Relaxed crystal structures

Mg4ZrN4 (P-1), relaxed in HSE06:
{"group": "P-1", "cell": {"a": 5.588, "b": 5.63, "c": 8.374, "alpha": 70.49, "beta": 81.22, "gamma": 67.4}, "sites": [["Mg", "2i", 0.2173, 0.333, 0.2834], ["Mg", "2i", 0.24, 0.5534, 0.9295], ["Mg", "2i", 0.2444, 0.9967, 0.0807], ["Mg", "2i", 0.2575, 0.7355, 0.5005], ["Zr", "2i", 0.23, 0.1093, 0.7177], ["N", "2i", 0.0052, 0.0837, 0.3043], ["N", "2i", 0.0222, 0.3171, 0.882], ["N", "2i", 0.3461, 0.3378, 0.4962], ["N", "2i", 0.4946, 0.8018, 0.8985]]}

InGeSe (R-3m), relaxed in HSE06:
{"group": "R-3m", "cell": {"a": 4.04, "c": 37.141}, "sites": [["In", "6c", 0, 0, 0.2486], ["Ge", "6c", 0, 0, 0.1778], ["Se", "6c", 0, 0, 0.3846]]}

HfGeTe3 (Pnma), relaxed in HSE06:
{"group": "Pnma", "cell": {"a": 10.566, "b": 4.016, "c": 15.949}, "sites": [["Hf", "4c", 0.1542, 0.25, 0.0444], ["Ge", "4c", 0.0709, 0.25, 0.6328], ["Te", "4c", 0.013, 0.25, 0.8879], ["Te", "4c", 0.1772, 0.25, 0.4754], ["Te", "4c", 0.2839, 0.25, 0.2017]]}

Hf2AgN (Cmcm), relaxed in HSE06:
{"group": "Cmcm", "cell": {"a": 3.212, "b": 17.366, "c": 4.521}, "sites": [["Hf", "4c", 0, 0.1121, 0.25], ["Hf", "4c", 0, 0.2885, 0.25], ["Ag", "4c", 0, 0.4558, 0.25], ["N", "4c", 0, 0.6988, 0.25]]}

Hf2AgN (P63/mmc), relaxed in HSE06:
{"group": "P6_3/mmc", "cell": {"a": 3.217, "c": 14.487}, "sites": [["Hf", "4f", "1/3", "2/3", 0.0853], ["Ag", "2d", "1/3", "2/3", 0.75], ["N", "2a", 0, 0, 0]]}

Hf (P63/mmc), relaxed in HSE06:
{"group": "P6_3/mmc", "cell": {"a": 3.219, "c": 5.071}, "sites": [["Hf", "2c", "1/3", "2/3", 0.25]]}
